Relaxed structures from a DFT study of interstitial H near the interface of Al2O3 on GaN(0001)

They can include metastable forms and reference structures, such as a clean host or a free molecule. Learned potentials proposed many of the starting structures, and made any amorphous part.

A periodic cell (Al104Ga150H9N150O158, net moment 1 μB), relaxed in HSE06:
571
Lattice="11.037 11.47 0 -11.92 11.47 0 -0.3313 -0.3754 23.6772" pbc="T T T"
N -3.616 5.499 0.045
N 0.793 10.079 0.045
N -4.06 16.972 0.045
N 0.352 21.559 0.038
N 2.526 4.005 0.078
N -0.523 4.785 0.127
N -3.178 13.93 0.117
N 8.301 13.928 0.118
N 2.084 15.475 0.075
N -0.968 16.26 0.135
N 0.338 1.689 0.198
N 4.747 6.268 0.174
N -4.516 8.557 0.153
N 6.961 8.558 0.155
N -7.574 9.367 0.187
N 3.905 9.365 0.189
N -5.38 11.644 0.237
N 6.098 11.644 0.239
N -0.106 13.158 0.2
N 4.306 17.738 0.171
N 1.683 7.061 0.261
N -1.435 7.83 0.295
N -2.322 10.89 0.281
N 9.156 10.892 0.283
N 1.242 18.534 0.256
N -1.877 19.306 0.292
Ga -8.933 10.629 0.742
Ga 2.545 10.627 0.743
Ga -6.76 12.956 0.675
Ga 4.719 12.957 0.677
Ga -9.76 13.666 0.703
Ga 1.718 13.666 0.703
Ga -4.565 15.212 0.676
Ga 6.915 15.21 0.678
Ga -1.002 3.009 0.775
Ga 1.226 5.241 0.804
Ga -1.902 6.002 0.806
Ga -4.923 6.752 0.772
Ga 3.48 7.575 0.823
Ga 0.34 8.352 0.842
Ga -5.811 9.83 0.828
Ga 5.667 9.831 0.83
Ga -0.512 11.335 0.8
Ga -1.445 14.481 0.777
Ga -7.609 15.941 0.752
Ga 3.87 15.941 0.75
Ga 0.785 16.714 0.802
Ga -2.347 17.479 0.808
Ga -5.366 18.224 0.774
Ga 3.039 19.046 0.82
Ga -0.1 19.829 0.834
Ga -0.954 22.808 0.8
Ga -2.794 9.085 0.884
Ga 8.683 9.088 0.885
Ga -3.618 12.202 0.852
Ga 7.859 12.202 0.854
N 2.113 2.204 2.674
N -0.976 2.975 2.725
N 4.306 4.493 2.715
N 1.228 5.264 2.746
N -4.948 6.79 2.732
N 6.53 6.79 2.733
N -8.938 10.625 2.708
N 2.54 10.625 2.709
N -0.524 11.376 2.741
N -6.735 12.915 2.665
N 4.743 12.915 2.667
N 1.671 13.675 2.674
N -1.417 14.445 2.726
N -4.524 15.202 2.676
N 6.955 15.202 2.678
N 3.865 15.963 2.713
N 0.787 16.736 2.744
N -0.966 22.847 2.741
N -1.866 6.016 2.756
N 3.436 7.566 2.759
N 0.353 8.331 2.775
N -2.755 9.093 2.807
N 8.723 9.094 2.808
N -5.83 9.857 2.764
N 5.648 9.858 2.765
N -3.631 12.164 2.779
N 7.847 12.164 2.78
N -2.308 17.489 2.756
N 2.995 19.036 2.756
N -0.088 19.803 2.769
Ga -8.487 12.408 3.343
Ga 2.991 12.408 3.343
Ga -6.28 14.688 3.333
Ga 5.198 14.689 3.333
Ga 0.355 1.699 3.36
Ga 2.549 3.978 3.362
Ga -0.536 4.752 3.39
Ga -3.638 5.501 3.361
Ga 4.763 6.276 3.359
Ga 1.673 7.045 3.397
Ga -1.422 7.804 3.392
Ga -4.522 8.571 3.405
Ga 6.956 8.571 3.406
Ga -7.61 9.36 3.372
Ga 3.868 9.36 3.374
Ga 0.796 10.114 3.404
Ga -2.299 10.886 3.4
Ga 9.18 10.887 3.4
Ga -5.412 11.658 3.367
Ga 6.066 11.658 3.369
Ga -0.087 13.169 3.36
Ga -3.194 13.957 3.372
Ga 8.286 13.957 3.372
Ga 2.108 15.449 3.361
Ga -0.977 16.223 3.388
Ga -4.08 16.972 3.362
Ga 4.321 17.746 3.358
Ga 1.232 18.516 3.394
Ga -1.862 19.277 3.392
Ga 0.355 21.585 3.402
N 0.349 1.693 5.318
N 2.541 3.983 5.321
N -0.535 4.749 5.343
N -3.63 5.517 5.313
N 4.759 6.29 5.313
N 1.665 7.042 5.344
N -1.416 7.808 5.342
N -4.512 8.588 5.347
N 6.967 8.588 5.348
N -7.612 9.357 5.323
N 3.867 9.357 5.324
N 0.785 10.106 5.347
N -2.293 10.882 5.347
N 9.186 10.882 5.347
N -5.401 11.653 5.317
N 6.077 11.653 5.318
N -8.495 12.407 5.303
N 2.983 12.407 5.303
N -0.093 13.163 5.317
N -3.179 13.941 5.327
N 8.299 13.941 5.328
N -6.277 14.695 5.294
N 5.202 14.695 5.294
N 2.099 15.454 5.32
N -0.976 16.22 5.341
N -4.071 16.987 5.313
N 4.318 17.761 5.311
N 1.223 18.513 5.342
N -1.857 19.278 5.341
N 0.344 21.576 5.346
Ga 4.315 4.5 5.927
Ga -6.733 12.918 5.948
Ga 4.745 12.919 5.948
Ga 3.874 15.97 5.926
Ga -0.086 -0.084 5.993
Ga 2.105 2.201 5.974
Ga -0.969 2.963 5.979
Ga 1.225 5.26 5.989
Ga -1.868 6.024 5.967
Ga -4.948 6.795 5.95
Ga 6.531 6.796 5.951
Ga -8.046 7.567 5.952
Ga 3.433 7.567 5.953
Ga 0.345 8.321 5.987
Ga -2.733 9.092 5.974
Ga 8.746 9.092 5.974
Ga -5.844 9.87 5.958
Ga 5.635 9.871 5.958
Ga -8.933 10.63 5.974
Ga 2.545 10.63 5.975
Ga -0.528 11.386 5.993
Ga -3.631 12.152 5.962
Ga 7.848 12.152 5.962
Ga 1.663 13.671 5.974
Ga -1.41 14.433 5.978
Ga -4.514 15.209 5.951
Ga 6.965 15.208 5.951
Ga 0.784 16.731 5.987
Ga -2.309 17.494 5.966
Ga -0.096 19.792 5.987
N 2.097 2.201 7.935
N -0.959 2.953 7.939
N -4.065 3.741 7.9
N 4.313 4.512 7.87
N -1.871 6.021 7.916
N -4.938 6.814 7.894
N 6.541 6.815 7.895
N -8.052 7.574 7.901
N 3.427 7.574 7.902
N 0.347 8.313 7.941
N -2.714 9.091 7.924
N -5.847 9.882 7.905
N 5.632 9.883 7.905
N -8.945 10.63 7.923
N 2.533 10.63 7.923
N -11.993 11.376 7.948
N -0.515 11.376 7.948
N -3.627 12.141 7.914
N 7.852 12.141 7.914
N -6.745 12.922 7.895
N 4.733 12.922 7.894
N 1.655 13.671 7.935
N -1.4 14.423 7.939
N -4.507 15.211 7.9
N 3.871 15.982 7.87
N -2.312 17.492 7.916
N -0.094 19.784 7.94
N -3.155 20.562 7.924
N 1.217 5.26 7.96
N 0.776 16.731 7.959
Ga -2.741 2.455 8.537
Ga 2.571 3.979 8.542
Ga -6.71 6.3 8.488
Ga 4.769 6.301 8.488
Ga -4.501 8.617 8.513
Ga 6.978 8.618 8.513
Ga -7.615 9.365 8.538
Ga 3.864 9.365 8.537
Ga -3.183 13.925 8.536
Ga -6.286 14.706 8.502
Ga 5.192 14.706 8.502
Ga 2.129 15.45 8.541
Ga 0.349 1.67 8.628
Ga -0.574 4.749 8.578
Ga -3.636 5.529 8.556
Ga 1.677 7.056 8.574
Ga -1.412 7.789 8.583
Ga -10.687 10.084 8.612
Ga 0.791 10.084 8.611
Ga -2.284 10.88 8.575
Ga 9.195 10.881 8.575
Ga -5.409 11.674 8.553
Ga 6.07 11.674 8.552
Ga -8.497 12.402 8.582
Ga 2.981 12.403 8.582
Ga -0.092 13.14 8.628
Ga -1.015 16.219 8.577
Ga -4.077 16.999 8.556
Ga 1.236 18.527 8.574
Ga -1.854 19.259 8.583
N -6.695 6.321 10.411
N 4.783 6.322 10.411
N -4.489 8.669 10.445
N 6.99 8.671 10.445
N -6.289 14.728 10.428
N 5.189 14.728 10.428
N -2.737 2.46 10.473
N 2.601 3.979 10.504
N -3.664 5.535 10.518
N -1.407 7.755 10.537
N -7.625 9.377 10.478
N 3.854 9.379 10.477
N -2.26 10.887 10.523
N 9.22 10.889 10.522
N -5.433 11.721 10.501
N 6.047 11.722 10.499
N -8.521 12.398 10.537
N 2.957 12.399 10.537
N -3.179 13.93 10.472
N 2.158 15.449 10.502
N -4.106 17.006 10.518
N -1.849 19.225 10.537
N 0.346 1.639 10.625
N -0.602 4.747 10.552
N 1.699 7.031 10.559
N -10.674 10.02 10.577
N 0.804 10.02 10.576
N -0.096 13.108 10.625
N -1.044 16.217 10.551
N 1.258 18.501 10.558
Ga -4.087 3.721 11.048
Ga 1.224 5.218 11.004
Ga -4.529 15.192 11.046
Ga 0.782 16.689 11.003
Ga -1.004 2.932 11.141
Ga 4.377 4.559 11.07
Ga -4.965 6.873 11.066
Ga 6.513 6.875 11.067
Ga -7.987 7.588 11.082
Ga 3.492 7.59 11.08
Ga -2.704 9.111 11.088
Ga 8.775 9.112 11.087
Ga -5.847 9.925 11.058
Ga 5.632 9.927 11.058
Ga -1.446 14.402 11.14
Ga 3.935 16.028 11.07
Ga 2.123 2.217 11.201
Ga -8.938 10.616 11.207
Ga 2.54 10.616 11.206
Ga -3.638 12.146 11.164
Ga 7.841 12.147 11.164
Ga -6.772 12.995 11.164
Ga 4.707 12.994 11.162
Ga 1.681 13.687 11.2
Ga -1.944 6.023 11.27
Ga 0.34 8.238 11.251
Ga -11.986 11.273 11.293
Ga -0.508 11.271 11.292
Ga -2.386 17.494 11.269
Ga -0.101 19.708 11.25
H -3.597 12.111 12.704
H 7.882 12.112 12.704
O 1.093 5.033 12.835
O -4.888 7.392 12.83
O 6.59 7.398 12.829
O 0.651 16.506 12.835
O -7.591 7.509 12.882
O 3.89 7.516 12.881
O -2.399 8.964 12.918
O -6.146 9.995 12.874
O 5.331 10.005 12.873
O -7.126 13.414 12.935
O 4.359 13.404 12.937
O -4.607 14.845 12.87
O 6.872 14.844 12.871
O 4.317 16.244 12.919
O -7.158 16.25 12.919
O -2.838 20.439 12.917
O 1.837 2.462 13.04
O 1.398 13.937 13.04
O -1.086 3.009 13.078
O -2.442 6.14 13.133
O -0.242 10.705 13.089
O -8.918 10.84 13.094
O 2.557 10.84 13.092
O -1.528 14.481 13.077
O -2.885 17.613 13.132
O -0.682 22.184 13.091
O 0.228 7.854 13.161
O -0.212 19.327 13.161
Al -3.332 7.677 13.66
Al -6.321 14.779 13.741
Al 5.158 14.774 13.742
Al -3.772 19.152 13.658
Al 0.509 3.592 13.786
Al -6.178 8.383 13.802
Al 5.301 8.393 13.801
Al 0.067 15.064 13.784
Al -2.758 2.908 13.883
Al 4.035 6.083 13.91
Al 0.837 6.38 13.939
Al -7.311 10.889 13.938
Al 4.165 10.902 13.937
Al -3.2 14.379 13.882
Al 3.59 17.546 13.913
Al 0.394 17.852 13.939
Al -0.905 9.205 14.065
Al -1.345 20.681 14.064
Al -10.346 11.142 14.308
Al 1.129 11.136 14.306
Al -9.081 13.871 14.524
Al 2.394 13.872 14.527
O -3.268 12.806 14.745
O 8.212 12.807 14.749
O -0.289 5.238 14.828
O 2.434 6.203 14.751
O -4.507 8.623 14.848
O 6.972 8.629 14.846
O -0.733 16.711 14.828
O 1.989 17.672 14.756
Al -2.14 5.744 14.914
Al -2.583 17.215 14.912
O -7.221 9.42 14.973
O 4.258 9.429 14.972
O -6.391 11.943 15.005
O 5.089 11.946 15.011
O -7.799 15.053 15.001
O 3.678 15.053 15.002
O -6.391 6.865 15.054
O 5.087 6.874 15.054
O -1.835 7.629 15.104
O -2.278 19.102 15.1
O 0.419 0.786 15.177
O -2.509 4.028 15.176
O 0.707 9.625 15.236
O -2.033 10.252 15.209
O 9.448 10.256 15.21
O -8.879 12.221 15.222
O 2.601 12.22 15.219
O -0.027 12.257 15.162
O -5.266 14.45 15.219
O 6.213 14.451 15.222
O -2.951 15.498 15.176
O 0.269 21.1 15.233
O 1.355 3.147 15.352
Al -1.777 11.977 15.36
Al 9.705 11.982 15.366
O 0.909 14.617 15.352
Al -4.899 12.645 15.58
Al 6.581 12.647 15.585
O -3.95 5.949 15.664
O -4.395 17.42 15.66
Al -3.51 9.641 15.932
Al 7.97 9.645 15.93
Al -4.976 7.328 16.12
Al 6.504 7.333 16.118
Al -4.016 4.227 16.286
Al -4.461 15.697 16.284
Al 2.428 6.496 16.5
O -4.221 11.094 16.543
O 7.26 11.096 16.546
Al -7.422 12.312 16.495
Al 4.057 12.314 16.498
Al 1.98 17.961 16.506
Al 0.628 1.983 16.635
Al -0.155 5.078 16.63
Al 0.183 13.445 16.624
Al -0.604 16.54 16.632
Al -7.408 9.158 16.661
Al 4.073 9.164 16.659
Al -7.579 15.427 16.728
Al 3.904 15.428 16.729
O -1.15 1.464 16.831
O -8.893 8.218 16.841
O 2.593 8.22 16.838
O -1.593 12.92 16.83
O 0.748 6.519 16.877
Al 0.972 9.082 16.887
O 0.306 17.97 16.894
Al 0.533 20.567 16.887
O -1.745 5.829 16.961
Al -1.864 7.613 17.026
O -2.193 17.302 16.956
Al -2.304 19.085 17.018
O -3.51 8.282 17.08
O 7.97 8.284 17.076
O -5.77 12.904 17.195
O 5.71 12.905 17.2
O -6.152 8.055 17.349
O 5.329 8.06 17.349
O -8.103 13.835 17.293
O 3.38 13.836 17.294
O 3.226 5.215 17.409
O -0.716 8.904 17.443
O -6.002 15.987 17.369
O 5.48 15.989 17.37
O 2.789 16.685 17.412
O -1.153 20.374 17.435
O 0.009 3.571 17.508
O -7.501 10.754 17.458
O 3.976 10.756 17.462
O -0.449 15.028 17.506
O -2.971 3.824 17.769
O -3.417 15.296 17.767
Al -1.925 2.458 18.026
Al -2.361 13.935 18.015
Al -4.771 11.831 18.063
Al 6.706 11.829 18.067
O 1.07 12.848 18.087
O -10.42 12.869 18.125
O 1.544 9.846 18.473
O -9.929 9.855 18.472
Al -2.417 5.358 18.698
O 8.054 12.65 18.749
O -3.423 12.653 18.742
Al -2.862 16.834 18.692
O -1.784 7.215 19.002
Al -8.616 13.795 18.981
Al 2.862 13.796 18.981
O -2.227 18.699 18.997
Al -6.41 7.684 19.065
Al 5.068 7.684 19.063
Al -1.199 9.318 19.123
Al -1.651 20.777 19.117
O -5.57 10.797 19.244
O 5.906 10.796 19.247
Al -10.392 11.45 19.206
Al 1.094 11.454 19.196
Al -6.03 16.112 19.195
Al 5.449 16.112 19.196
O -0.629 11.034 19.33
O -1.076 22.494 19.313
Al 0.31 3.47 19.38
O 2.137 3.679 19.358
Al 2.926 5.324 19.374
O -6.829 6.017 19.417
O 4.645 6.016 19.414
O -7.737 8.817 19.423
O 3.739 8.814 19.424
O -2.791 10.125 19.372
O 8.681 10.123 19.369
Al -7.39 10.655 19.355
Al 4.089 10.652 19.358
Al -0.138 14.953 19.386
O 1.692 15.148 19.354
O -1.216 16.443 19.433
Al 2.487 16.794 19.375
O -0.922 2.203 19.497
O -0.774 4.959 19.452
O 1.665 6.642 19.452
O -1.376 13.688 19.5
O 1.23 18.117 19.461
O -8.529 12.074 19.599
O 2.947 12.074 19.606
O -3.944 5.201 19.708
Al 1.937 8.445 19.653
Al -2.063 11.983 19.681
Al 9.416 11.975 19.682
O -7.111 14.749 19.677
O 4.367 14.751 19.676
O -4.387 16.676 19.705
Al 1.496 19.92 19.651
Al -0.204 6.664 19.818
Al -0.645 18.142 19.813
O -4.989 8.106 19.943
O 6.486 8.106 19.945
Al -4.366 9.694 19.87
Al 7.109 9.693 19.873
O 0.108 8.499 20.09
O -0.332 19.975 20.081
H 0.572 12.994 20.812
O 1.177 11.113 21.145
O -10.341 11.19 21.137
O 0.536 3.627 21.311
O 3.046 5.138 21.303
O -7.504 10.624 21.322
O 3.978 10.615 21.323
O 0.092 15.161 21.312
O 2.611 16.606 21.3
O -2.603 12.105 21.414
O 8.875 12.104 21.414
O -5.185 13.575 21.353
O 6.294 13.573 21.354
O 2.039 8.613 21.478
O -9.443 8.655 21.469
O -8.515 13.756 21.549
O -6.117 16.25 21.538
O 5.364 16.249 21.54
O -2.516 3.859 21.591
O -0.703 6.316 21.559
O -4.237 9.76 21.639
O 7.24 9.76 21.641
O 2.984 13.758 21.561
Al -6.68 14.42 21.561
Al 4.802 14.421 21.564
O -2.96 15.337 21.593
O -1.154 17.798 21.553
Al -3.878 5.129 21.655
O -3.466 6.92 21.73
O -6.653 7.645 21.746
O 4.828 7.642 21.749
Al -8.758 11.927 21.676
Al 2.733 11.924 21.678
Al -4.323 16.605 21.653
O -3.907 18.395 21.73
O -1.894 20.737 21.745
O -1.454 9.253 21.751
Al 0.473 9.547 21.78
Al 0.033 21.065 21.766
Al 2.235 3.645 21.863
Al -0.871 4.518 21.92
Al -4.851 8.072 21.892
Al 6.626 8.073 21.894
Al -3.574 13.612 21.909
Al 7.905 13.609 21.91
Al 1.797 15.114 21.858
Al -1.324 16.011 21.934
Al 4.475 5.898 21.99
Al -7.819 9.007 22.008
Al 3.659 8.998 22.011
Al 4.037 17.369 21.987
Al -1.859 7.519 22.148
Al -2.712 10.477 22.138
Al 8.763 10.481 22.141
Al -2.301 19.004 22.145
H -0.017 1.294 22.856
H 1.35 6.715 22.92
H -5.675 11.237 22.895
H 5.803 11.237 22.897
H -0.463 12.764 22.859
H 0.908 18.186 22.916
N -8.827 11.983 23.653
N 2.651 11.982 23.653
N -6.661 14.338 23.656
N 4.82 14.338 23.661
